Relaxed point defects in Pb2ZrTiO6 (I4mm)

Each is one defect in a periodic cell, named by the atoms that it adds and removes. Nearby atoms may have rearranged, and its site needn't be the most stable one. Unless it was free, the lattice is the bulk crystal's, which may come from another functional.

Pb in place of one Zr atom (O36Pb13Ti6Zr5), loosely relaxed in r2SCAN:
60
Lattice="8.5179 2.8393 -4.2139 -2.8393 8.5179 -4.2139 2.8393 8.5179 4.2139" pbc="T T T"
O 4.202 9.88 -6.993
Pb 5.684 11.358 -6.612
O 2.87 8.519 -4.778
O 5.663 5.716 -4.632
O 5.668 11.37 -4.568
Pb 0.014 8.53 -4.275
Pb 5.673 8.532 -4.237
Pb 2.866 11.357 -4.247
Pb 8.487 11.358 -4.231
Pb 5.674 14.163 -4.246
O 7.043 4.324 -2.777
O -1.358 7.037 -2.78
O -1.352 9.994 -2.784
O 1.375 4.299 -2.672
O 4.296 4.309 -2.697
O 1.394 7.049 -2.691
O 4.309 7.065 -2.668
O 7.054 7.065 -2.701
O 1.395 9.983 -2.693
O 4.308 9.968 -2.655
O 7.062 9.984 -2.659
O 1.383 12.732 -2.679
O 4.299 12.733 -2.661
O 7.061 12.733 -2.661
O 4.304 15.655 -2.676
O 7.052 15.653 -2.704
Zr 2.848 2.842 -2.359
Ti 0.009 5.671 -2.393
Ti 5.67 5.687 -2.388
Zr 8.514 8.51 -2.356
Ti 0.01 11.364 -2.394
Ti 5.676 11.357 -2.36
Zr 2.838 14.197 -2.353
Zr 8.511 14.208 -2.355
Ti 5.672 17.025 -2.391
Zr 2.83 8.518 -2.342
O -0.009 5.686 -0.567
O 5.708 5.654 -0.563
O -0.013 11.332 -0.571
O 5.677 11.356 -0.542
O 2.873 2.857 -0.419
O 2.836 8.515 -0.399
O 8.5 8.49 -0.418
O 2.873 14.174 -0.415
Pb -0.008 2.858 -0.07
Pb 8.507 11.358 -0.065
Pb -0.011 14.182 -0.062
Pb 2.826 5.681 -0.04
Pb 5.679 8.522 -0.036
Pb 2.834 11.364 -0.032
Pb 5.686 14.201 -0.047
O 1.47 4.225 1.518
O 1.455 7.139 1.524
O 4.217 7.137 1.525
O 1.449 9.894 1.529
O 4.216 9.9 1.528
O 7.135 9.889 1.524
O 1.466 12.809 1.514
Ti 2.835 8.522 1.815
O 2.835 8.511 3.639

Pb in place of one Zr atom (O36Pb13Ti6Zr5, charge +2), loosely relaxed in r2SCAN:
60
Lattice="8.5179 2.8393 -4.2139 -2.8393 8.5179 -4.2139 2.8393 8.5179 4.2139" pbc="T T T"
O 4.206 9.894 -6.948
Pb 5.523 11.543 -6.841
O 6.657 10.347 -5.517
O 5.454 5.66 -4.678
O 2.824 8.502 -4.743
Pb 2.943 5.759 -4.27
Pb 5.614 8.429 -4.296
Pb 0.074 8.558 -4.256
Pb 5.594 14.405 -4.261
Pb 8.376 17.03 -4.322
Pb 2.667 11.42 -4.207
O 6.953 4.428 -2.89
O 4.361 10.007 -2.765
O 7.001 12.683 -2.809
O 1.394 4.277 -2.673
O 7.013 7.082 -2.727
O -1.303 9.933 -2.684
O 7.035 10.039 -2.749
O 1.426 10.053 -2.657
O 4.289 12.721 -2.661
O 1.362 12.771 -2.655
O 7.004 15.658 -2.707
O 4.288 4.306 -2.639
O -1.38 6.976 -2.639
O 4.243 7.049 -2.601
O 1.37 7.11 -2.599
O 4.29 15.659 -2.648
Ti 0.111 5.598 -2.406
Zr 8.459 8.579 -2.39
Ti -0.064 11.395 -2.362
Zr 8.462 14.188 -2.429
Ti 5.651 17.086 -2.354
Zr 2.841 2.826 -2.321
Ti 5.606 5.736 -2.32
Zr 2.845 8.581 -2.331
Ti 5.655 11.38 -2.259
Zr 2.834 14.196 -2.254
O 0.042 5.599 -0.548
O 5.712 5.691 -0.521
O 0.015 11.401 -0.532
O 5.756 11.377 -0.476
O 2.916 2.863 -0.368
O 8.489 8.438 -0.433
O 2.871 8.605 -0.369
O 2.732 14.302 -0.296
Pb -0.075 3.087 -0.172
Pb 0.089 8.525 -0.07
Pb 8.349 11.479 -0.126
Pb 2.838 5.706 -0.013
Pb 5.636 8.486 0
Pb 2.754 11.299 0.006
O 1.485 7.124 1.539
O 4.244 7.145 1.51
O 1.416 4.213 1.552
O 1.465 9.896 1.619
O 4.218 9.904 1.575
O 7.127 9.891 1.558
O 1.488 12.743 1.633
Ti 2.854 8.52 1.832
O 2.913 8.414 3.669

Pb in place of one Zr atom (O36Pb13Ti6Zr5, charge +4), loosely relaxed in r2SCAN:
60
Lattice="8.5179 2.8393 -4.2139 -2.8393 8.5179 -4.2139 2.8393 8.5179 4.2139" pbc="T T T"
Pb 5.668 11.351 -6.697
O 3.018 8.969 -4.839
O 5.166 11.077 -4.658
O 5.603 5.575 -4.636
Pb 8.31 5.692 -4.432
Pb 0.02 8.631 -4.335
Pb 5.625 8.555 -4.293
Pb 5.584 14.334 -4.347
Pb 3.063 11.125 -3.946
O 1.575 12.573 -3.144
O 6.979 18.434 -3.038
O 7.059 4.343 -2.786
O -1.4 6.95 -2.786
O 1.375 7.028 -2.817
O 7.091 7.051 -2.783
O 1.51 9.968 -2.78
O 7.049 12.729 -2.805
O 1.36 4.304 -2.678
O 4.322 7.057 -2.699
O 7.01 9.967 -2.685
O 4.297 12.651 -2.75
O 7.087 15.739 -2.734
O 4.283 4.312 -2.506
Ti 0.021 11.349 -2.498
Zr 2.874 14.195 -2.478
O 4.395 15.552 -2.478
Ti 5.687 17.12 -2.49
Ti 5.7 5.706 -2.367
Zr 8.511 8.523 -2.399
O -1.169 9.885 -2.397
O 4.281 9.957 -2.423
Zr 8.407 14.236 -2.359
Zr 2.859 2.841 -2.35
Ti 0.014 5.747 -2.294
Zr 2.835 8.419 -2.274
Ti 5.745 11.385 -2.316
O 0.537 11.524 -0.617
O 0.159 5.817 -0.496
O 5.874 5.839 -0.544
O 5.82 11.508 -0.522
O 2.696 13.623 -0.522
O 2.682 2.625 -0.396
O 2.636 8.293 -0.356
O 8.283 8.342 -0.433
Pb 5.746 8.601 -0.202
Pb 8.502 11.468 -0.155
Pb 0.024 14.18 -0.193
Pb 2.86 5.649 -0.123
Pb 0.082 8.561 -0.067
Pb 5.685 14.119 -0.052
Pb 2.665 11.547 0.258
O 4.06 10.069 1.194
O 6.997 9.798 1.507
O 1.453 9.966 1.494
O 4.194 7.092 1.605
O 1.659 4.302 1.661
O 1.39 7.249 1.786
Ti 2.833 8.486 1.796
O 1.549 12.733 1.81
O 3.024 8.744 3.612

Pb in place of one Zr atom (O36Pb13Ti6Zr5, charge -2), loosely relaxed in r2SCAN:
60
Lattice="8.5179 2.8393 -4.2139 -2.8393 8.5179 -4.2139 2.8393 8.5179 4.2139" pbc="T T T"
O 4.416 9.329 -6.793
Pb 5.511 11.367 -6.395
O 5.702 6.076 -4.683
O 2.873 8.303 -4.708
Pb 8.305 5.641 -4.357
Pb 2.545 11.313 -4.368
Pb 5.521 14.257 -4.35
Pb 5.594 8.437 -4.309
Pb -0.262 8.563 -4.348
Pb 8.353 11.351 -4.222
O 6.01 11.779 -4.187
O 6.814 4.375 -3.042
O -1.368 10.158 -2.891
O 1.27 4.146 -2.754
O 4.164 4.46 -2.785
O 1.318 9.899 -2.76
O 4.144 15.738 -2.791
O -1.154 7.089 -2.693
O 7.011 9.842 -2.665
O 4.234 10.103 -2.667
O 6.768 15.28 -2.68
O 7.21 6.932 -2.581
Zr 2.832 2.831 -2.476
O 1.59 6.85 -2.499
O 4.49 7.278 -2.523
O 1.578 12.541 -2.529
Ti 0.014 5.665 -2.386
Ti 5.607 5.662 -2.426
Zr 2.795 8.513 -2.409
Zr 8.512 8.484 -2.358
Ti -0.037 11.353 -2.358
Ti 5.64 11.35 -2.391
O 4.532 12.939 -2.386
Zr 2.813 14.182 -2.415
Zr 8.462 14.221 -2.414
Ti 5.643 16.979 -2.385
O 7.461 12.458 -2.212
O 5.71 5.447 -0.566
O 3.035 3.072 -0.469
O 0.047 5.531 -0.534
O -0.03 11.158 -0.505
O 8.512 8.561 -0.397
O 2.914 8.678 -0.421
O 5.809 11.154 -0.438
O 2.922 14.318 -0.447
Pb 8.356 11.283 -0.256
Pb 2.707 5.609 -0.178
Pb 5.515 8.5 -0.18
Pb 5.515 14.225 -0.231
Pb 2.718 11.371 -0.111
Pb 0.055 14.348 -0.108
O 4.127 6.996 1.399
O 1.389 12.886 1.425
O 1.377 7.233 1.495
O 1.671 4.369 1.647
Ti 2.821 8.494 1.74
O 4.427 9.712 1.66
O 1.669 10.054 1.668
O 7.353 10.034 1.764
O 2.973 8.301 3.558

Pb in place of one Zr atom (O36Pb13Ti6Zr5, charge -1, atomic moments summing to 1 μB), loosely relaxed in r2SCAN:
60
Lattice="8.5179 2.8393 -4.2139 -2.8393 8.5179 -4.2139 2.8393 8.5179 4.2139" pbc="T T T"
O 4.45 9.465 -6.697
Pb 5.569 11.382 -6.459
O 5.762 5.994 -4.655
O 2.843 8.332 -4.719
Pb 2.555 11.336 -4.359
Pb 8.324 5.664 -4.34
Pb 5.601 8.439 -4.311
Pb -0.224 8.546 -4.347
Pb 8.35 11.372 -4.259
O 5.947 11.71 -4.331
Pb 5.545 14.268 -4.33
O 6.889 4.311 -2.956
O -1.385 10.124 -2.855
O 4.212 4.425 -2.796
O 4.189 15.751 -2.786
O 1.287 4.187 -2.749
O -1.174 7.144 -2.65
O 1.319 9.908 -2.749
O 7.009 9.866 -2.671
O 4.242 10.092 -2.698
O 6.861 15.41 -2.702
O 1.571 6.875 -2.501
O 7.221 6.926 -2.541
O 4.481 7.238 -2.526
O 1.571 12.561 -2.523
Zr 2.823 2.848 -2.443
Ti -0.006 5.675 -2.377
Ti 5.623 5.672 -2.397
Zr 2.792 8.519 -2.414
Zr 8.511 8.507 -2.352
Ti 5.629 11.349 -2.399
Ti -0.031 11.364 -2.362
O 4.525 12.935 -2.444
Zr 2.816 14.199 -2.403
Zr 8.476 14.228 -2.405
Ti 5.633 17.018 -2.376
O 7.378 12.503 -2.321
O 5.715 5.468 -0.556
O 3.016 3.047 -0.456
O 0.02 5.539 -0.532
O -0.014 11.183 -0.515
O 5.757 11.192 -0.483
O 8.609 8.628 -0.388
O 2.937 8.693 -0.431
O 2.941 14.354 -0.439
Pb 2.691 5.666 -0.155
Pb 5.487 8.513 -0.164
Pb 8.32 11.361 -0.248
Pb 5.481 14.219 -0.196
Pb 2.717 11.358 -0.115
Pb -0.056 14.312 -0.092
O 4.146 7.027 1.4
O 1.398 12.902 1.438
O 1.401 7.218 1.457
O 1.654 4.362 1.64
O 4.409 9.736 1.66
O 1.65 10.043 1.66
O 7.347 10.049 1.713
Ti 2.817 8.505 1.77
O 2.939 8.304 3.586

Pb in place of one Zr atom (O36Pb13Ti6Zr5, charge +1, atomic moments summing to 0.9 μB), loosely relaxed in r2SCAN:
60
Lattice="8.5179 2.8393 -4.2139 -2.8393 8.5179 -4.2139 2.8393 8.5179 4.2139" pbc="T T T"
O 4.185 9.958 -6.897
O 7.107 9.831 -5.908
Pb 5.41 11.655 -5.753
O 2.839 8.513 -4.721
O 5.597 5.735 -4.649
Pb 8.173 17.336 -4.391
Pb -0.172 8.779 -4.269
Pb 5.666 14.567 -4.267
Pb 5.546 8.343 -4.218
Pb 2.53 11.386 -4.186
O -1.314 6.906 -3.081
O 7.012 10.058 -2.871
O 7.009 4.423 -2.81
O 1.443 4.322 -2.66
O 4.251 7.072 -2.651
O 6.973 7.128 -2.677
O -1.378 9.94 -2.653
O 1.348 10.004 -2.664
O 4.333 9.974 -2.73
O 1.357 12.72 -2.657
O 4.288 12.674 -2.748
O 7 12.742 -2.736
O 4.344 15.647 -2.691
O 7.043 15.73 -2.701
O 4.334 4.281 -2.601
O 1.352 7.053 -2.617
Zr 8.425 8.593 -2.499
Zr 2.859 2.858 -2.412
Zr 2.799 8.555 -2.363
Zr 2.834 14.191 -2.386
Zr 8.47 14.249 -2.392
Ti 0.069 5.592 -2.311
Ti 5.611 5.697 -2.338
Ti -0.106 11.396 -2.301
Ti 5.649 11.401 -2.274
Ti 5.654 17.137 -2.319
O 5.705 5.701 -0.524
O 8.551 8.528 -0.473
O 0.016 11.339 -0.49
O 5.656 11.373 -0.492
O 2.836 2.792 -0.409
O 0.263 5.464 -0.449
O 2.802 8.521 -0.405
O 3.004 14.03 -0.448
Pb 2.738 5.704 -0.079
Pb 2.766 11.527 -0.075
Pb 8.711 11.518 -0.058
Pb 5.526 14.283 -0.083
Pb -0.008 2.796 -0.039
Pb 5.634 8.512 -0.013
Pb 0.134 8.654 -0.018
O 1.478 7.109 1.502
O 4.269 7.179 1.545
O 7.071 9.837 1.585
O 1.381 9.867 1.554
O 4.194 9.929 1.552
O 1.556 12.756 1.634
O 1.405 4.192 1.664
Ti 2.861 8.559 1.767
O 2.759 8.471 3.569

Pb in place of one Zr atom (O36Pb13Ti6Zr5, charge +3, atomic moments summing to 0.9 μB), loosely relaxed in r2SCAN:
60
Lattice="8.5179 2.8393 -4.2139 -2.8393 8.5179 -4.2139 2.8393 8.5179 4.2139" pbc="T T T"
O 4.111 10.017 -7.128
Pb 5.546 11.56 -6.835
O 6.526 10.083 -5.515
O 3.036 8.472 -4.786
O 5.397 5.818 -4.697
Pb 8.311 17.188 -4.518
Pb 0.025 8.675 -4.298
Pb 5.611 14.445 -4.336
Pb 5.462 8.335 -4.222
Pb 2.718 11.434 -4.186
O 7.002 4.502 -2.935
O 6.919 7.164 -2.808
O 4.415 9.92 -2.754
O 6.942 12.764 -2.811
O 7.097 15.758 -2.811
O 1.478 4.347 -2.674
O 1.477 10.071 -2.704
O 7.078 10.11 -2.733
O 1.321 12.788 -2.709
O 4.349 4.256 -2.596
O -1.512 6.772 -2.608
O 4.185 7.017 -2.557
O 1.32 7.152 -2.644
O 4.208 12.617 -2.643
O 4.384 15.587 -2.593
Zr 8.469 14.246 -2.489
Ti 0.159 5.636 -2.376
Zr 8.441 8.606 -2.448
O -1.14 9.7 -2.406
Ti -0.064 11.429 -2.363
Ti 5.677 17.072 -2.406
Zr 2.844 2.832 -2.305
Ti 5.595 5.71 -2.316
Zr 2.809 8.59 -2.278
Zr 2.84 14.21 -2.272
Ti 5.676 11.392 -2.247
O 0.168 5.622 -0.51
O 5.778 5.704 -0.525
O 8.374 8.426 -0.459
O 0.154 11.375 -0.51
O 5.775 11.383 -0.464
O 2.766 2.731 -0.333
Pb -0.125 3.107 -0.299
O 2.749 8.515 -0.318
O 2.724 14.144 -0.304
Pb 8.384 11.513 -0.163
Pb -0.004 8.632 -0.131
Pb 2.777 11.496 -0.054
Pb 5.724 14.286 -0.091
Pb 2.863 5.845 -0.02
Pb 5.696 8.521 -0.011
O 4.302 7.183 1.508
O 4.151 9.976 1.531
O 7.055 9.803 1.637
O 1.329 4.082 1.704
O 1.59 7.003 1.715
O 1.347 9.786 1.735
Ti 2.839 8.601 1.813
O 1.652 12.602 1.785
O 3.071 8.475 3.686

Pb in place of one Zr atom (O36Pb13Ti6Zr5, charge +4), loosely relaxed in HSE06:
60
Lattice="8.5179 2.8393 -4.2139 -2.8393 8.5179 -4.2139 2.8393 8.5179 4.2139" pbc="T T T"
Pb 5.666 11.343 -6.691
O 3.002 8.991 -4.874
O 5.117 11.092 -4.683
O 5.605 5.604 -4.623
Pb 8.327 5.674 -4.387
Pb 5.621 8.559 -4.254
Pb 0.033 8.657 -4.334
Pb 5.578 14.334 -4.323
Pb 3.088 11.102 -3.919
O 1.62 12.534 -3.202
O 6.979 18.43 -3.052
O 7.072 4.344 -2.8
O 1.358 7.036 -2.8
O 7.1 7.052 -2.771
O 1.506 9.945 -2.819
O 4.323 12.657 -2.768
O 7.056 12.737 -2.791
O 1.368 4.331 -2.652
O -1.413 6.952 -2.746
O 4.313 7.058 -2.678
O 7.008 9.965 -2.674
O 7.087 15.74 -2.722
O 4.292 4.305 -2.512
Ti 0.024 11.338 -2.5
Zr 2.887 14.177 -2.496
O 4.385 15.547 -2.492
Ti 5.685 17.127 -2.482
Zr 2.853 2.859 -2.362
Ti 5.695 5.707 -2.365
Zr 8.515 8.528 -2.394
O -1.2 9.917 -2.424
O 4.271 9.96 -2.43
Ti 0.02 5.755 -2.255
Zr 2.831 8.413 -2.261
Ti 5.757 11.397 -2.301
Zr 8.406 14.237 -2.324
O 0.577 11.47 -0.656
O 5.866 5.829 -0.566
O 2.735 13.542 -0.577
O 0.142 5.802 -0.488
O 5.817 11.511 -0.535
O 2.674 2.622 -0.423
O 2.638 8.302 -0.358
O 8.301 8.356 -0.444
Pb 5.765 8.602 -0.187
Pb 2.878 5.634 -0.102
Pb 8.512 11.475 -0.14
Pb 0.009 14.177 -0.15
Pb 0.096 8.6 -0.037
Pb 5.655 14.114 -0.03
Pb 2.637 11.564 0.282
O 4.015 10.133 1.154
O 6.981 9.794 1.495
O 1.436 9.968 1.499
O 4.207 7.085 1.596
O 1.687 4.302 1.651
O 1.396 7.247 1.774
Ti 2.821 8.466 1.793
O 1.537 12.75 1.773
O 3.011 8.719 3.585

Pb in place of one Zr atom (O36Pb13Ti6Zr5, charge +3, atomic moments summing to 0.9 μB), loosely relaxed in HSE06:
60
Lattice="8.5179 2.8393 -4.2139 -2.8393 8.5179 -4.2139 2.8393 8.5179 4.2139" pbc="T T T"
O 4.118 10.018 -7.117
Pb 5.549 11.536 -6.874
O 6.485 10.086 -5.51
O 3.049 8.474 -4.812
O 5.424 5.827 -4.714
Pb 8.304 17.168 -4.485
Pb 0.028 8.691 -4.273
Pb 5.611 14.45 -4.315
Pb 5.467 8.35 -4.18
Pb 2.719 11.424 -4.169
O 7.004 4.502 -2.855
O 6.914 7.187 -2.811
O 4.427 9.909 -2.77
O 6.951 12.757 -2.795
O 7.097 15.75 -2.826
O 1.478 4.339 -2.663
O 1.473 10.054 -2.709
O 7.087 10.115 -2.711
O 1.331 12.781 -2.694
O 4.338 4.267 -2.612
O -1.512 6.78 -2.559
O 4.193 7.027 -2.59
O 1.329 7.138 -2.644
O 4.213 12.615 -2.647
O 4.384 15.587 -2.6
Zr 8.476 14.249 -2.479
Ti 0.161 5.625 -2.371
Zr 8.45 8.612 -2.441
O -1.186 9.72 -2.445
Ti -0.063 11.44 -2.364
Ti 5.679 17.069 -2.403
Zr 2.841 2.831 -2.3
Ti 5.59 5.708 -2.307
Zr 2.803 8.573 -2.28
Zr 2.841 14.211 -2.267
Ti 5.68 11.398 -2.237
O 0.151 5.606 -0.53
O 5.746 5.723 -0.54
O 8.413 8.431 -0.472
O 0.117 11.369 -0.535
O 5.763 11.386 -0.473
O 2.774 2.727 -0.347
Pb -0.144 3.119 -0.272
O 2.78 8.509 -0.34
O 2.751 14.144 -0.319
Pb -0.021 8.617 -0.101
Pb 8.379 11.511 -0.132
Pb 5.733 14.286 -0.074
Pb 2.867 5.841 0.004
Pb 5.685 8.513 0.019
Pb 2.78 11.496 -0.037
O 4.298 7.174 1.518
O 4.166 9.959 1.535
O 7.071 9.813 1.619
O 1.353 4.102 1.671
O 1.58 7.015 1.669
O 1.36 9.791 1.687
O 1.654 12.599 1.733
Ti 2.831 8.605 1.8
O 3.025 8.481 3.655

Pb in place of one Zr atom (O36Pb13Ti6Zr5, charge +2), loosely relaxed in HSE06:
60
Lattice="8.5179 2.8393 -4.2139 -2.8393 8.5179 -4.2139 2.8393 8.5179 4.2139" pbc="T T T"
O 4.203 9.899 -6.953
Pb 5.53 11.535 -6.889
O 6.65 10.359 -5.561
O 2.829 8.506 -4.77
O 5.474 5.654 -4.693
Pb 2.94 5.759 -4.252
Pb 5.63 8.45 -4.279
Pb 8.358 17.012 -4.299
Pb 0.092 8.569 -4.229
Pb 2.666 11.427 -4.184
Pb 5.589 14.406 -4.241
O 6.945 4.423 -2.815
O 4.362 10.009 -2.762
O 6.997 12.685 -2.802
O 1.397 4.275 -2.663
O 7.016 7.09 -2.728
O -1.316 9.944 -2.695
O 1.421 10.037 -2.671
O 7.037 10.042 -2.733
O 4.285 12.717 -2.658
O 1.367 12.768 -2.656
O 4.295 15.651 -2.653
O 7.017 15.661 -2.719
O 4.279 4.308 -2.648
O -1.373 6.968 -2.621
O 1.381 7.101 -2.613
O 4.245 7.053 -2.629
Ti 0.12 5.589 -2.4
Zr 8.46 8.583 -2.382
Ti -0.066 11.395 -2.365
Zr 8.466 14.187 -2.424
Ti 5.651 17.088 -2.354
Zr 2.839 2.825 -2.314
Ti 5.601 5.743 -2.315
Zr 2.849 8.576 -2.326
Ti 5.652 11.385 -2.244
Zr 2.836 14.195 -2.245
O 0.046 5.59 -0.562
O 0.004 11.395 -0.558
O 5.687 5.717 -0.539
O 5.749 11.377 -0.481
O 2.91 2.85 -0.377
O 8.506 8.441 -0.442
O 2.877 8.586 -0.385
O 2.762 14.274 -0.309
Pb -0.084 3.107 -0.142
Pb 0.074 8.52 -0.053
Pb 8.334 11.501 -0.096
Pb 2.843 5.712 0.006
Pb 5.631 8.481 0.02
Pb 2.757 11.313 0.019
O 1.422 4.219 1.546
O 1.492 7.116 1.535
O 4.243 7.146 1.52
O 1.459 9.886 1.585
O 4.215 9.9 1.568
O 7.121 9.884 1.559
O 1.499 12.729 1.612
Ti 2.849 8.524 1.819
O 2.892 8.431 3.64

Pb in place of one Zr atom (O36Pb13Ti6Zr5, charge +1, atomic moments summing to 0.9 μB), loosely relaxed in HSE06:
60
Lattice="8.5179 2.8393 -4.2139 -2.8393 8.5179 -4.2139 2.8393 8.5179 4.2139" pbc="T T T"
O 4.162 9.957 -6.895
O 7.121 9.835 -5.942
Pb 5.4 11.668 -5.777
O 5.598 5.731 -4.662
O 2.822 8.516 -4.732
Pb 8.127 17.324 -4.405
Pb -0.174 8.847 -4.286
Pb 5.659 14.572 -4.255
Pb 8.482 5.646 -4.221
Pb 5.532 8.358 -4.192
Pb 2.539 11.38 -4.165
O -1.287 6.909 -3.047
O 6.996 4.432 -2.797
O 7.006 10.052 -2.838
O 4.301 12.675 -2.764
O 1.437 4.298 -2.66
O 4.258 7.083 -2.66
O 6.986 7.12 -2.694
O 1.343 9.994 -2.673
O 4.322 9.976 -2.712
O 1.369 12.71 -2.654
O 7.015 12.733 -2.733
O 4.334 15.649 -2.695
O 7.035 15.725 -2.717
O 4.323 4.288 -2.616
O 1.382 7.012 -2.608
O -1.391 9.972 -2.644
Zr 8.418 8.587 -2.498
Zr 2.875 2.849 -2.423
Zr 2.79 8.548 -2.351
Zr 2.841 14.188 -2.39
Zr 8.474 14.258 -2.387
Ti 0.113 5.559 -2.293
Ti 5.598 5.701 -2.336
Ti -0.108 11.403 -2.286
Ti 5.646 11.403 -2.262
Ti 5.65 17.138 -2.308
O 0.279 5.444 -0.46
O 5.693 5.701 -0.546
O 8.575 8.507 -0.497
O 0.013 11.353 -0.498
O 5.664 11.379 -0.498
O 3.04 13.999 -0.477
O 2.852 2.751 -0.435
O 2.809 8.505 -0.409
Pb 2.757 11.533 -0.067
Pb 5.52 14.294 -0.077
Pb 2.752 5.733 -0.04
Pb 5.604 8.504 -0.007
Pb 0.118 8.663 0.023
Pb 8.691 11.536 -0.041
O 1.465 7.111 1.501
O 4.258 7.166 1.537
O 1.38 9.881 1.545
O 4.218 9.912 1.546
O 7.079 9.834 1.567
O 1.568 12.758 1.635
O 1.43 4.207 1.656
Ti 2.859 8.567 1.776
O 2.751 8.491 3.543

Pb in place of one Zr atom (O36Pb13Ti6Zr5), loosely relaxed in HSE06:
60
Lattice="8.5179 2.8393 -4.2139 -2.8393 8.5179 -4.2139 2.8393 8.5179 4.2139" pbc="T T T"
O 4.2 9.875 -6.991
Pb 5.681 11.356 -6.611
O 2.866 8.519 -4.804
O 5.665 5.711 -4.648
O 5.676 11.367 -4.567
Pb 0.012 8.53 -4.257
Pb 5.666 8.538 -4.212
Pb 2.865 11.358 -4.219
Pb 8.484 11.363 -4.203
Pb 5.669 14.163 -4.228
O 7.039 4.324 -2.777
O -1.354 7.038 -2.781
O -1.349 9.994 -2.785
O 1.38 4.292 -2.676
O 4.298 4.308 -2.704
O 1.394 7.055 -2.693
O 4.302 7.067 -2.676
O 7.056 7.067 -2.704
O 1.391 9.978 -2.698
O 4.304 9.969 -2.657
O 7.063 9.981 -2.66
O 1.388 12.736 -2.682
O 4.301 12.735 -2.661
O 7.059 12.737 -2.658
O 4.299 15.648 -2.683
O 7.055 15.648 -2.707
Zr 2.851 2.841 -2.357
Ti 0.016 5.669 -2.39
Ti 5.665 5.695 -2.382
Zr 8.515 8.51 -2.356
Ti 0.015 11.372 -2.39
Zr 2.838 14.194 -2.353
Zr 8.516 14.204 -2.359
Ti 5.667 17.018 -2.389
Zr 2.833 8.521 -2.344
Ti 5.673 11.355 -2.347
O -0.01 5.687 -0.59
O 5.705 5.655 -0.585
O -0.016 11.336 -0.594
O 5.678 11.358 -0.554
O 2.876 2.851 -0.433
O 2.839 8.512 -0.417
O 8.505 8.486 -0.433
O 2.873 14.171 -0.428
Pb -0.014 2.856 -0.044
Pb 2.828 5.683 -0.017
Pb 5.676 8.524 -0.018
Pb 2.836 11.365 -0.017
Pb 8.515 11.356 -0.044
Pb -0.017 14.194 -0.045
Pb 5.674 14.208 -0.019
O 1.469 4.226 1.509
O 1.455 7.134 1.518
O 4.221 7.134 1.52
O 1.453 9.897 1.524
O 4.221 9.9 1.527
O 7.135 9.889 1.518
O 1.466 12.809 1.507
Ti 2.835 8.52 1.815
O 2.836 8.514 3.614

Pb in place of one Zr atom (O36Pb13Ti6Zr5, charge -1, atomic moments summing to 1 μB), loosely relaxed in HSE06:
60
Lattice="8.5179 2.8393 -4.2139 -2.8393 8.5179 -4.2139 2.8393 8.5179 4.2139" pbc="T T T"
O 4.384 9.548 -6.781
Pb 5.569 11.374 -6.423
O 5.774 5.927 -4.666
O 2.851 8.396 -4.744
Pb 8.326 5.654 -4.288
Pb 5.627 8.392 -4.252
Pb -0.231 8.547 -4.295
Pb 2.522 11.327 -4.32
O 5.941 11.619 -4.332
Pb 5.57 14.274 -4.255
Pb 8.415 17.136 -4.284
Pb 8.336 11.361 -4.211
O 6.922 4.334 -2.893
O 4.245 4.385 -2.782
O -1.352 10.094 -2.815
O 4.23 15.714 -2.765
O 1.317 4.211 -2.733
O -1.189 7.13 -2.669
O 1.354 9.939 -2.726
O 4.272 10.061 -2.652
O 6.919 15.462 -2.712
O 1.538 6.914 -2.568
O 7.177 6.971 -2.613
O 4.442 7.198 -2.603
O 7.043 9.889 -2.637
O 1.525 12.614 -2.603
O 4.498 12.906 -2.503
Zr 2.823 2.843 -2.446
Ti -0.017 5.683 -2.368
Ti 5.621 5.667 -2.382
Zr 2.799 8.519 -2.398
Zr 8.51 8.51 -2.358
Ti 5.617 11.342 -2.392
O 7.345 12.547 -2.381
Zr 2.82 14.199 -2.388
Zr 8.499 14.222 -2.401
Ti 5.628 17.033 -2.363
Ti -0.039 11.362 -2.347
O 5.688 5.548 -0.572
O 0.017 5.591 -0.552
O 3.02 2.967 -0.478
O -0.015 11.247 -0.533
O 5.761 11.258 -0.494
O 2.944 8.604 -0.442
O 8.628 8.566 -0.415
O 2.945 14.294 -0.444
Pb 8.302 11.391 -0.206
Pb 2.727 5.665 -0.093
Pb 5.491 8.51 -0.121
Pb 2.75 11.376 -0.053
Pb 5.47 14.222 -0.142
O 4.18 7.051 1.426
O 1.433 7.183 1.471
O 1.424 12.888 1.455
O 1.616 4.323 1.579
O 4.375 9.778 1.574
O 1.632 10.023 1.597
O 7.303 10.005 1.619
Ti 2.815 8.505 1.764
O 2.943 8.363 3.548

Pb in place of one Zr atom (O36Pb13Ti6Zr5, charge -2), loosely relaxed in HSE06:
60
Lattice="8.5179 2.8393 -4.2139 -2.8393 8.5179 -4.2139 2.8393 8.5179 4.2139" pbc="T T T"
O 4.401 9.34 -6.792
Pb 5.498 11.362 -6.376
O 5.707 6.062 -4.697
O 2.865 8.327 -4.728
Pb 8.314 5.645 -4.308
Pb 5.614 8.399 -4.268
Pb -0.261 8.558 -4.302
Pb 2.505 11.316 -4.33
Pb 5.535 14.26 -4.298
Pb 8.347 11.344 -4.176
O 6.01 11.719 -4.185
O 6.825 4.395 -3.022
O -1.343 10.14 -2.858
O 4.184 4.437 -2.791
O 4.165 15.718 -2.789
O 1.285 4.164 -2.744
O -1.166 7.082 -2.699
O 1.339 9.919 -2.748
O 6.795 15.295 -2.694
O 7.194 6.956 -2.61
O 4.464 7.25 -2.569
O 7.034 9.856 -2.626
O 4.25 10.084 -2.644
O 1.55 12.572 -2.579
Zr 2.833 2.83 -2.488
O 1.566 6.877 -2.539
Ti 0.006 5.678 -2.377
Ti 5.605 5.657 -2.415
Zr 2.798 8.51 -2.399
Zr 8.514 8.489 -2.356
Ti 5.62 11.341 -2.4
O 4.516 12.927 -2.431
Zr 2.816 14.184 -2.406
Zr 8.479 14.22 -2.414
Ti 5.641 16.992 -2.376
Ti -0.041 11.354 -2.347
O 7.453 12.478 -2.236
O 5.689 5.481 -0.583
O 0.038 5.57 -0.552
O 3.045 3.027 -0.492
O -0.036 11.203 -0.518
O 2.926 14.291 -0.456
O 8.551 8.529 -0.412
O 2.917 8.625 -0.433
O 5.804 11.201 -0.449
Pb 8.327 11.314 -0.264
Pb 5.509 14.222 -0.2
Pb 2.729 5.61 -0.139
Pb 5.523 8.5 -0.143
Pb 2.749 11.377 -0.064
Pb 0.028 14.34 -0.086
O 4.145 7.009 1.403
O 1.401 12.882 1.426
O 1.399 7.21 1.502
O 1.646 4.342 1.596
O 4.409 9.733 1.604
O 1.662 10.043 1.631
Ti 2.821 8.492 1.742
O 7.333 10.01 1.693
O 2.973 8.328 3.533
